Relaxed structures from a DFT study of interstitial H near the interface of monoclinic HfO2(001) on amorphous SiO2

They can include metastable forms and reference structures, such as a clean host or a free molecule. Learned potentials proposed many of the starting structures, and made any amorphous part.

A periodic cell (HHf50O178Si39, charge +1), relaxed in r2SCAN:
268
Lattice="11.4649 0 0 0.1224 11.5557 0 0 0 26.6217" pbc="T T T"
O 10.51 1.932 0.097
O 2.868 8.616 0.069
O 7.959 8.865 0.127
O 3.436 11.316 0.087
O 1.126 6.734 0.211
O 6.133 4.164 0.277
O 2.756 2.306 0.487
O 9.762 5.208 0.499
O 0.581 9.314 0.504
O 7.437 0.275 0.602
O 5.466 7.023 0.69
Hf 5.667 11.399 0.681
Hf 3.571 6.788 0.932
Hf 9.984 9.044 0.986
Hf 7.752 4.495 1.2
Hf 0.772 2.129 1.251
Hf 9.1 0.799 1.401
Hf 4.727 3.185 1.38
Hf 0.103 5.657 1.647
Hf 2.412 10.061 1.553
O 3.567 4.888 1.703
Hf 6.821 7.988 1.67
O 1.19 0.278 1.785
O 8.312 2.703 1.788
O 5.851 9.728 1.88
O 10.618 7.385 2.031
O 5.461 1.442 2.345
O 0.87 3.776 2.446
O 7.764 6.162 2.416
O 10.118 10.69 2.4
O 3.29 8.333 2.548
O 10.811 1.715 2.747
O 8.594 8.674 2.729
O 6.29 4.022 2.794
O 1.665 6.271 2.843
O 3.85 10.952 2.771
O 3.518 2.841 3.2
O 8.124 0.561 3.263
O 10.325 5.141 3.264
O 1.244 9.717 3.267
O 5.876 7.562 3.465
Hf 7.129 2.3 3.687
Hf 2.607 4.606 3.693
Hf 9.466 6.99 3.748
Hf 0.322 11.531 3.687
Hf 4.833 9.346 3.751
Hf 3.962 1.047 4.029
Hf 8.649 10.308 4.104
Hf 10.839 3.351 4.15
Hf 6.304 5.678 4.172
Hf 1.765 7.927 4.153
O 1.927 0.773 4.399
O 8.845 3.032 4.495
O 4.307 5.374 4.454
O 6.644 10.018 4.454
O 11.215 7.555 4.574
O 5.856 1.315 5.019
O 10.536 10.54 5.05
O 1.294 3.629 5.055
O 8.206 5.926 5.107
O 3.643 8.248 5.152
O 11.142 1.46 5.336
O 4.367 10.725 5.343
O 6.592 3.778 5.371
O 2.059 6.07 5.42
O 8.936 8.387 5.38
O 3.583 2.049 5.886
O 1.354 8.969 5.926
O 8.268 11.304 5.918
O 10.49 4.363 5.959
O 5.943 6.586 6.037
Hf 1.581 1.729 6.29
Hf 6.268 10.954 6.306
Hf 8.469 4.047 6.357
Hf 3.916 6.349 6.388
Hf 10.84 8.613 6.363
Hf 9.894 0.413 6.725
Hf 5.307 2.743 6.719
Hf 0.762 5.059 6.793
Hf 7.685 7.339 6.802
Hf 3.102 9.65 6.754
O 2.134 11.444 7.036
O 8.96 2.231 7.127
O 4.363 4.528 7.133
O 6.707 9.118 7.098
O 11.312 6.849 7.238
O 10.874 10.27 7.647
O 6.2 1.04 7.65
O 1.645 3.346 7.692
O 8.569 5.642 7.765
O 3.998 7.946 7.763
O 0.092 1.282 7.949
O 4.773 10.511 7.932
O 7.006 3.618 7.991
O 2.439 5.908 8.043
O 9.344 8.184 8.034
O 8.815 0.074 8.52
O 4.267 2.423 8.532
O 2.003 9.294 8.509
O 11.151 4.702 8.623
O 6.658 7.025 8.679
Hf 7.903 1.868 8.914
Hf 1.083 11.109 8.888
Hf 3.317 4.204 8.984
Hf 5.659 8.802 8.954
Hf 10.226 6.508 9.084
Hf 4.695 0.592 9.293
Hf 0.153 2.887 9.379
Hf 7.094 5.198 9.448
Hf 9.376 9.822 9.369
Hf 2.49 7.548 9.467
O 2.7 0.246 9.669
O 7.386 9.525 9.726
O 9.63 2.434 9.865
O 5.088 4.882 9.86
O 0.525 7.093 9.925
O 11.259 10.122 10.206
O 6.586 0.833 10.251
O 2.021 3.169 10.297
O 8.964 5.374 10.404
O 4.429 7.727 10.392
O 0.455 0.986 10.547
O 7.328 3.286 10.538
O 5.131 10.226 10.515
O 2.828 5.597 10.641
O 9.686 7.915 10.728
O 4.313 1.613 11.072
O 2.11 8.834 11.112
O 8.966 10.948 11.138
O 11.251 3.856 11.263
Hf 2.308 1.204 11.539
O 6.713 6.104 11.517
Hf 9.213 3.616 11.602
Hf 4.705 5.909 11.642
Hf 7.057 10.45 11.611
Hf 0.114 8.242 11.721
Hf 6.127 2.185 11.803
Hf 10.751 11.528 11.842
Hf 3.855 9.46 11.911
Hf 1.551 4.585 12.044
Hf 8.412 7.018 12.385
O 7.521 8.746 12.371
O 3.027 11.138 12.354
O 5.006 3.846 12.49
O 1.465 6.869 12.576
O 10.998 9.825 12.715
O 9.639 1.651 12.795
O 7.211 0.659 12.881
O 2.539 2.884 12.852
O 4.01 7.701 13.007
O 0.705 0.656 13.143
O 7.606 3.064 13.052
O 9.355 4.924 13.101
O 5.461 10.5 13.087
O 10.486 7.059 13.17
O 3.285 5.384 13.279
O 4.774 1.585 13.615
Si 3.997 3.095 13.553
Si 2.715 6.878 13.601
Si 8.251 1.697 13.653
O 0.476 4.772 13.666
Si 10.588 5.576 13.952
Si 5.037 0.034 14.251
O 1.603 9.821 14.267
O 8.092 6.922 14.362
Si 0.848 11.296 14.469
O 10.8 11.048 15.049
O 3.896 3.529 15.061
O 2.292 7.399 15.077
O 3.939 10.999 15.088
O 8.211 1.669 15.275
O 6.146 0.238 15.395
Si 1.597 8.795 15.54
O 8.951 9.146 15.511
O 10.413 5.391 15.554
O 1.548 0.418 15.712
Si 8.244 7.687 15.758
O 11.507 8.648 15.938
Si 10.342 9.795 15.986
Si 6.898 1.381 16.239
Si 2.913 11.11 16.316
O 6.005 2.735 16.427
O 6.78 7.866 16.395
Si 4.616 3.584 16.494
O 2.427 9.594 16.697
O 4.807 5.155 16.801
O 9.075 6.956 16.978
Si 10.281 5.888 17.087
O 3.535 2.968 17.514
O 10.214 10.342 17.485
O 3.439 0.313 17.574
O 0.205 6.572 17.567
O 7.216 0.789 17.708
O 4.603 7.714 17.675
Si 6.112 8.328 17.773
O 6.326 9.917 17.861
Si 4.246 6.151 17.954
O 10.021 4.74 18.25
O 2.67 5.984 18.159
Si 3.088 1.687 18.371
O 1.511 1.689 18.69
Si 7.039 11.089 18.718
Si 1.243 6.373 18.783
Si 10.064 10.586 19.06
O 6.73 7.708 19.157
O 5.043 5.683 19.285
O 8.471 10.688 19.383
O 10.747 0.369 19.453
O 1.369 7.723 19.645
O 3.98 1.74 19.7
Si 10.739 4.397 19.696
O 0.688 5.186 19.732
Si 0.391 1.469 19.842
O 10.761 9.373 19.887
O 5.953 11.388 19.877
O 11.028 2.84 19.967
Si 6.231 6.46 20.047
O 7.468 5.479 20.338
Si 0.738 8.929 20.485
O 1.822 10.145 20.46
Si 4.826 0.794 20.688
O 9.86 4.857 20.986
O 1.186 1.022 21.211
O 5.842 1.731 21.515
O 5.594 6.872 21.496
O 3.686 0.007 21.57
Si 8.383 5.01 21.583
Si 2.202 11.257 21.59
O 5.261 4.232 21.978
O 0.535 8.503 22.045
O 7.777 3.591 22.157
Si 6.267 3.016 22.365
Si 5.116 5.744 22.546
O 8.35 6.155 22.762
O 1.719 10.623 23.033
O 3.619 5.941 23.063
Si 0.745 9.347 23.404
O 6.062 2.495 23.9
O 6.03 5.816 23.887
Si 7.429 6.572 24.044
O 10.787 9.838 23.981
O 1.717 4.733 24.108
O 10.1 0.733 24.345
O 7.163 8.137 24.3
O 11.249 2.983 24.36
Si 3.232 5.206 24.448
O 8.278 10.42 24.51
O 3.515 1.418 24.564
O 1.318 8.388 24.582
O 10.709 5.518 24.695
O 4.082 3.88 24.844
Si 0.362 4.399 24.822
Si 9.802 10.787 24.812
Si 4.79 2.432 24.868
Si 11.091 1.629 25.199
Si 7.282 9.413 25.307
O 8.157 5.977 25.389
O 1.111 1.064 25.673
O 3.338 6.137 25.712
O 5.938 10.181 25.721
Si 9.72 6.19 25.792
Si 2.76 1.082 25.96
O 10.14 7.703 26.028
Si 1.356 8.21 26.181
O 5.18 1.841 26.352
O 9.977 10.807 26.436
O 0.804 4.131 26.48
H 1.766 4.288 26.558

A periodic cell (HHf50O178Si39, net moment 1 μB), relaxed in r2SCAN:
268
Lattice="11.4649 0 0 0.1224 11.5557 0 0 0 26.6217" pbc="T T T"
O 10.488 1.838 0.111
O 0.529 4.082 0.061
O 2.876 8.644 0.099
O 7.934 8.844 0.126
O 3.445 11.32 0.1
O 1.169 6.732 0.211
O 6.142 4.165 0.31
O 2.773 2.295 0.52
O 9.643 5.296 0.547
O 0.583 9.311 0.52
O 7.447 0.255 0.631
Hf 5.672 11.407 0.7
O 5.457 7.014 0.766
Hf 3.546 6.783 0.96
Hf 9.992 9.019 0.988
Hf 0.775 2.234 1.232
Hf 7.751 4.495 1.249
Hf 9.118 0.79 1.411
Hf 4.72 3.194 1.395
Hf 0.131 5.585 1.594
Hf 2.402 10.098 1.56
Hf 6.821 7.991 1.691
O 1.186 0.314 1.784
O 8.303 2.69 1.815
O 3.605 4.901 1.759
O 5.852 9.73 1.901
O 10.629 7.357 2.013
O 5.469 1.448 2.372
O 10.127 10.692 2.409
O 7.746 6.166 2.474
O 0.91 3.774 2.553
O 3.288 8.356 2.576
O 10.81 1.749 2.75
O 8.612 8.671 2.736
O 6.291 4.024 2.832
O 1.675 6.275 2.832
O 3.855 10.969 2.786
O 3.542 2.857 3.242
O 10.328 5.119 3.247
O 8.138 0.561 3.295
O 1.245 9.738 3.283
O 5.886 7.582 3.509
Hf 0.21 0.005 3.665
Hf 7.141 2.297 3.697
Hf 2.617 4.621 3.71
Hf 9.493 6.972 3.724
Hf 4.834 9.353 3.759
Hf 3.971 1.056 4.039
Hf 1.771 7.934 4.141
Hf 8.666 10.305 4.109
Hf 10.857 3.355 4.167
Hf 6.317 5.689 4.186
O 1.935 0.79 4.417
O 8.852 3.041 4.515
O 4.319 5.393 4.485
O 6.652 10.033 4.467
O 11.226 7.559 4.575
O 5.864 1.316 5.044
O 1.309 3.637 5.111
O 8.221 5.929 5.129
O 10.547 10.552 5.056
O 3.647 8.249 5.17
O 11.148 1.47 5.349
O 6.598 3.782 5.398
O 2.061 6.079 5.428
O 8.948 8.387 5.386
O 4.37 10.726 5.359
O 3.593 2.044 5.917
O 1.362 8.972 5.933
O 8.278 11.299 5.94
O 10.496 4.38 5.976
O 5.956 6.589 6.068
Hf 1.59 1.736 6.298
Hf 6.278 10.959 6.309
Hf 8.477 4.055 6.361
Hf 3.926 6.355 6.391
Hf 10.85 8.618 6.356
Hf 9.904 0.416 6.722
Hf 5.317 2.747 6.728
Hf 0.773 5.062 6.8
Hf 7.701 7.344 6.802
Hf 3.106 9.651 6.756
O 8.967 2.235 7.142
O 6.713 9.121 7.111
O 2.136 11.444 7.05
O 4.363 4.53 7.15
O 11.315 6.854 7.247
O 6.21 1.046 7.669
O 1.652 3.35 7.723
O 10.88 10.274 7.656
O 8.576 5.649 7.785
O 4.004 7.953 7.779
O 4.78 10.517 7.945
O 0.098 1.288 7.962
O 7.015 3.625 8.009
O 9.35 8.191 8.046
O 2.444 5.916 8.056
O 8.826 0.08 8.533
O 2.006 9.296 8.521
O 4.278 2.428 8.555
O 11.155 4.706 8.639
O 6.667 7.031 8.7
Hf 7.91 1.871 8.918
Hf 1.087 11.111 8.89
Hf 3.321 4.206 8.99
Hf 5.665 8.804 8.956
Hf 10.23 6.512 9.085
Hf 4.703 0.594 9.298
Hf 0.161 2.891 9.386
Hf 9.38 9.829 9.369
Hf 7.1 5.203 9.452
Hf 2.494 7.553 9.469
O 2.706 0.247 9.68
O 7.392 9.532 9.737
O 9.636 2.436 9.882
O 5.093 4.888 9.874
O 0.529 7.1 9.934
O 11.26 10.122 10.216
O 6.591 0.834 10.265
O 2.024 3.169 10.316
O 8.964 5.378 10.421
O 4.43 7.728 10.407
O 5.135 10.226 10.526
O 0.459 0.987 10.558
O 7.331 3.288 10.551
O 2.828 5.596 10.653
O 9.688 7.915 10.742
O 4.317 1.61 11.088
O 2.111 8.839 11.123
O 8.968 10.951 11.15
O 11.254 3.861 11.277
Hf 2.312 1.202 11.543
O 6.713 6.108 11.537
Hf 9.215 3.62 11.608
Hf 4.707 5.913 11.648
Hf 7.059 10.452 11.617
Hf 0.115 8.247 11.725
Hf 6.131 2.187 11.809
Hf 10.751 11.53 11.845
Hf 3.855 9.461 11.916
Hf 1.555 4.584 12.05
Hf 8.414 7.02 12.389
O 7.527 8.75 12.384
O 3.028 11.139 12.371
O 5.005 3.844 12.505
O 1.463 6.875 12.586
O 11.002 9.83 12.726
O 9.639 1.65 12.811
O 7.209 0.66 12.894
O 2.536 2.881 12.861
O 4.008 7.71 13.023
O 7.606 3.066 13.066
O 9.357 4.926 13.111
O 5.461 10.495 13.102
O 0.698 0.657 13.156
O 10.485 7.064 13.185
O 3.287 5.389 13.291
O 4.774 1.581 13.627
Si 3.994 3.087 13.559
Si 2.714 6.881 13.609
Si 8.249 1.698 13.663
O 0.482 4.777 13.678
Si 10.591 5.579 13.957
Si 5.031 0.031 14.259
O 1.598 9.821 14.278
O 8.076 6.921 14.37
Si 0.836 11.292 14.477
O 3.875 3.508 15.07
O 2.291 7.4 15.088
O 3.931 11.005 15.103
O 10.79 11.039 15.065
O 8.202 1.669 15.287
O 6.139 0.234 15.406
Si 1.592 8.793 15.548
O 8.94 9.135 15.532
O 10.407 5.389 15.558
O 1.532 0.416 15.722
Si 8.224 7.678 15.768
O 11.501 8.639 15.941
Si 10.334 9.783 15.998
Si 6.888 1.379 16.248
Si 2.9 11.113 16.326
O 5.994 2.734 16.436
O 6.763 7.857 16.416
Si 4.601 3.58 16.497
O 2.416 9.595 16.707
O 4.781 5.158 16.781
O 9.046 6.936 16.987
Si 10.259 5.876 17.091
O 3.528 2.972 17.53
O 10.213 10.323 17.5
O 3.421 0.317 17.586
O 0.168 6.582 17.582
O 7.202 0.784 17.718
O 4.572 7.712 17.664
Si 6.082 8.321 17.789
Si 4.209 6.148 17.936
O 6.313 9.909 17.873
O 2.631 5.982 18.132
O 10.008 4.717 18.241
Si 3.078 1.691 18.387
O 1.501 1.703 18.705
Si 7.026 11.083 18.728
Si 1.217 6.373 18.785
Si 10.058 10.582 19.072
O 6.661 7.703 19.189
O 4.99 5.663 19.266
O 10.734 0.375 19.447
O 8.462 10.682 19.386
O 1.361 7.724 19.641
O 3.978 1.738 19.71
Si 10.713 4.395 19.701
O 0.662 5.187 19.735
Si 0.376 1.471 19.853
O 10.757 9.378 19.91
O 5.94 11.383 19.886
O 11.011 2.841 19.985
Si 6.153 6.442 20.065
O 7.398 5.468 20.341
Si 0.738 8.924 20.498
O 1.821 10.141 20.462
Si 4.819 0.792 20.705
O 9.808 4.872 20.96
O 1.167 1.009 21.214
O 5.845 1.718 21.528
O 5.474 6.837 21.495
O 3.674 0.004 21.577
Si 8.337 5.021 21.579
Si 2.191 11.251 21.601
O 5.235 4.207 21.983
O 0.552 8.485 22.053
H 2.69 3.065 22.179
O 7.757 3.598 22.164
Si 6.252 3.009 22.385
Si 5.035 5.708 22.572
O 8.297 6.191 22.726
O 1.706 10.617 23.036
O 3.54 5.831 23.109
Si 0.741 9.333 23.417
O 6.056 2.491 23.917
O 5.993 5.827 23.872
Si 7.384 6.6 24.02
O 10.767 9.804 23.961
O 10.122 0.696 24.337
O 7.104 8.164 24.277
O 11.244 2.978 24.421
O 1.694 4.704 24.369
O 8.27 10.411 24.51
O 3.528 1.425 24.597
Si 3.211 5.182 24.567
O 1.333 8.403 24.6
O 10.687 5.489 24.768
Si 9.8 10.761 24.812
Si 4.8 2.433 24.911
O 4.122 3.889 24.946
Si 0.323 4.358 25.074
Si 11.089 1.605 25.212
O 8.126 6.02 25.347
Si 7.264 9.415 25.313
O 1.121 1.056 25.676
O 3.45 6.231 25.715
O 5.931 10.199 25.732
Si 9.676 6.21 25.796
Si 2.754 1.088 25.985
O 10.131 7.721 26.015
Si 1.377 8.216 26.2
O 5.211 1.831 26.381
O 9.97 10.765 26.43

A periodic cell (HHf50O178Si39, net moment 1 μB), relaxed in r2SCAN:
268
Lattice="11.4649 0 0 0.1224 11.5557 0 0 0 26.6217" pbc="T T T"
O 0.498 4.081 0.004
O 2.884 8.624 0.044
O 10.543 1.785 0.069
O 7.936 8.87 0.107
O 3.442 11.334 0.106
O 1.168 6.728 0.174
O 6.142 4.19 0.302
O 9.641 5.306 0.54
O 0.598 9.317 0.492
O 7.44 0.283 0.611
O 2.799 2.694 0.683
O 5.477 7.1 0.65
Hf 5.652 11.449 0.709
Hf 3.593 6.789 0.917
Hf 9.996 9.026 0.971
Hf 0.825 2.21 1.189
Hf 7.762 4.506 1.235
Hf 9.124 0.799 1.378
Hf 4.765 3.229 1.438
Hf 2.418 10.086 1.546
Hf 0.137 5.579 1.567
Hf 6.828 8.008 1.666
O 1.234 0.325 1.771
O 8.328 2.697 1.789
O 3.744 5.007 1.875
O 5.872 9.75 1.897
O 10.638 7.361 1.989
O 5.496 1.463 2.377
O 7.745 6.185 2.447
O 10.143 10.701 2.374
O 0.917 3.78 2.525
O 3.293 8.363 2.545
O 10.836 1.754 2.715
O 8.623 8.68 2.715
O 6.342 4.029 2.838
O 1.661 6.278 2.82
O 3.874 10.982 2.758
O 10.326 5.122 3.221
O 8.156 0.562 3.271
O 3.566 2.871 3.266
O 1.251 9.743 3.261
O 5.861 7.571 3.462
Hf 0.22 0.017 3.643
Hf 7.166 2.295 3.698
Hf 2.634 4.645 3.702
Hf 9.503 6.975 3.699
Hf 4.844 9.359 3.739
Hf 3.983 1.063 4.038
Hf 10.88 3.361 4.134
Hf 1.775 7.938 4.12
Hf 8.676 10.308 4.089
Hf 6.319 5.7 4.176
O 1.947 0.789 4.405
O 8.875 3.038 4.501
O 4.337 5.371 4.528
O 6.663 10.02 4.46
O 11.232 7.563 4.557
O 5.879 1.318 5.038
O 10.555 10.559 5.031
O 1.318 3.639 5.098
O 8.224 5.936 5.106
O 3.651 8.254 5.149
O 11.157 1.473 5.326
O 4.38 10.73 5.342
O 6.617 3.782 5.395
O 2.071 6.086 5.414
O 8.957 8.393 5.371
O 3.605 2.038 5.92
O 10.508 4.392 5.948
O 1.367 8.977 5.913
O 8.285 11.309 5.917
O 5.964 6.615 6.05
Hf 1.597 1.741 6.284
Hf 8.495 4.059 6.344
Hf 10.858 8.62 6.34
Hf 6.286 10.963 6.296
Hf 3.934 6.356 6.386
Hf 9.912 0.421 6.701
Hf 5.328 2.754 6.722
Hf 3.111 9.655 6.738
Hf 0.779 5.064 6.783
Hf 7.711 7.352 6.787
O 2.14 11.446 7.037
O 8.979 2.24 7.13
O 6.729 9.132 7.107
O 4.383 4.539 7.159
O 11.322 6.858 7.232
O 10.884 10.28 7.634
O 6.217 1.05 7.658
O 1.66 3.354 7.711
O 8.581 5.657 7.763
O 4.009 7.963 7.767
O 0.104 1.293 7.945
O 4.785 10.522 7.929
O 7.026 3.627 8
O 2.45 5.919 8.044
O 9.358 8.194 8.036
O 8.827 0.08 8.513
O 2.006 9.297 8.504
O 4.287 2.433 8.551
O 11.156 4.705 8.619
O 6.669 7.033 8.684
Hf 7.915 1.872 8.904
Hf 5.669 8.807 8.943
Hf 1.089 11.112 8.873
Hf 3.325 4.209 8.983
Hf 10.233 6.513 9.07
Hf 4.706 0.596 9.285
Hf 0.165 2.893 9.371
Hf 7.102 5.205 9.435
Hf 9.379 9.835 9.353
Hf 2.494 7.556 9.455
O 2.708 0.248 9.668
O 7.395 9.529 9.732
O 9.641 2.433 9.869
O 5.097 4.89 9.869
O 0.53 7.099 9.921
O 11.258 10.124 10.198
O 6.593 0.835 10.252
O 2.025 3.17 10.307
O 8.965 5.372 10.394
O 4.429 7.73 10.395
O 0.461 0.988 10.543
O 7.333 3.288 10.538
O 5.136 10.228 10.514
O 2.828 5.597 10.644
O 9.689 7.908 10.736
O 4.318 1.608 11.08
O 2.107 8.839 11.11
O 8.967 10.955 11.135
O 11.254 3.867 11.261
Hf 2.313 1.204 11.531
O 6.715 6.114 11.525
Hf 9.213 3.62 11.589
Hf 4.708 5.916 11.636
Hf 7.059 10.455 11.606
Hf 0.11 8.244 11.714
Hf 6.131 2.19 11.796
Hf 10.752 11.532 11.828
Hf 3.852 9.462 11.901
Hf 1.552 4.586 12.04
Hf 8.409 7.025 12.385
O 7.53 8.759 12.383
O 3.022 11.138 12.36
O 5.005 3.846 12.492
O 1.458 6.873 12.574
O 11.002 9.832 12.708
O 9.639 1.651 12.795
O 7.209 0.661 12.88
O 2.535 2.883 12.852
O 4.001 7.715 13.013
O 0.694 0.657 13.147
O 7.607 3.067 13.054
O 9.349 4.937 13.084
O 5.453 10.496 13.09
O 10.479 7.071 13.194
O 3.285 5.392 13.279
Si 3.995 3.091 13.547
O 4.772 1.585 13.619
Si 8.25 1.698 13.647
Si 2.709 6.883 13.597
O 0.473 4.779 13.669
Si 10.579 5.575 13.946
Si 5.023 0.033 14.247
O 1.59 9.818 14.269
O 8.049 6.915 14.364
Si 0.826 11.288 14.464
O 10.777 11.033 15.046
O 3.885 3.523 15.056
O 2.281 7.397 15.076
O 3.922 11.019 15.098
O 8.203 1.664 15.272
O 6.139 0.225 15.388
O 10.363 5.353 15.541
Si 1.583 8.79 15.539
O 8.927 9.126 15.509
O 1.515 0.409 15.717
Si 8.207 7.673 15.76
O 11.494 8.64 15.941
Si 10.319 9.777 15.978
Si 6.888 1.371 16.229
Si 2.888 11.111 16.32
O 5.995 2.725 16.423
O 6.754 7.853 16.428
Si 4.606 3.574 16.486
O 2.413 9.589 16.695
O 4.792 5.146 16.796
O 9.04 6.936 16.973
Si 10.232 5.853 17.071
O 3.526 2.96 17.509
O 0.164 6.528 17.534
O 10.178 10.322 17.477
O 3.396 0.309 17.591
O 7.2 0.771 17.697
O 4.554 7.693 17.67
Si 6.063 8.308 17.799
Si 4.197 6.128 17.945
O 6.284 9.898 17.883
O 2.618 5.941 18.128
O 9.96 4.718 18.244
Si 3.058 1.694 18.375
O 1.475 1.726 18.673
Si 7.008 11.082 18.715
Si 1.194 6.338 18.755
Si 10.031 10.575 19.049
O 6.633 7.691 19.205
O 4.961 5.655 19.288
O 10.718 0.363 19.418
O 8.44 10.678 19.379
O 1.329 7.707 19.584
O 3.943 1.749 19.71
Si 10.665 4.391 19.702
O 0.617 5.181 19.729
Si 0.347 1.476 19.814
O 10.719 9.36 19.881
O 5.929 11.412 19.868
O 10.967 2.833 19.965
Si 6.123 6.435 20.088
O 7.364 5.459 20.372
Si 0.704 8.898 20.447
O 1.778 10.122 20.388
Si 4.787 0.791 20.693
O 9.767 4.852 20.975
O 1.154 1.008 21.165
O 5.441 6.828 21.52
Si 2.152 11.23 21.519
O 3.758 11.517 21.52
O 5.782 1.698 21.572
Si 8.298 5 21.61
O 5.205 4.196 21.994
O 0.539 8.445 22.001
O 7.716 3.574 22.189
Si 6.207 2.993 22.419
Si 5.006 5.691 22.59
O 8.247 6.164 22.765
O 1.643 10.595 22.95
O 3.506 5.783 23.115
Si 0.705 9.292 23.367
O 5.941 5.814 23.907
O 10.728 9.75 23.912
O 5.993 2.513 23.958
Si 7.33 6.6 24.053
O 10.165 0.651 24.287
O 1.564 4.785 24.287
O 7.056 8.171 24.281
O 3.651 1.105 24.418
O 11.194 2.965 24.375
Si 3.115 5.085 24.529
O 8.253 10.413 24.481
O 1.32 8.389 24.561
O 10.573 5.466 24.727
Si 9.792 10.735 24.773
Si 4.703 2.275 24.893
O 3.817 3.638 24.866
Si 0.232 4.358 25.026
Si 11.121 1.579 25.16
Si 2.623 0.187 25.298
Si 7.241 9.435 25.304
O 8.068 6.052 25.397
O 1.205 1.121 25.587
O 5.918 10.235 25.727
O 3.459 6.011 25.755
Si 9.636 6.223 25.794
O 10.127 7.723 25.995
Si 1.372 8.211 26.169
O 5.134 1.833 26.396
H 2.785 3.056 26.403
O 9.97 10.747 26.389
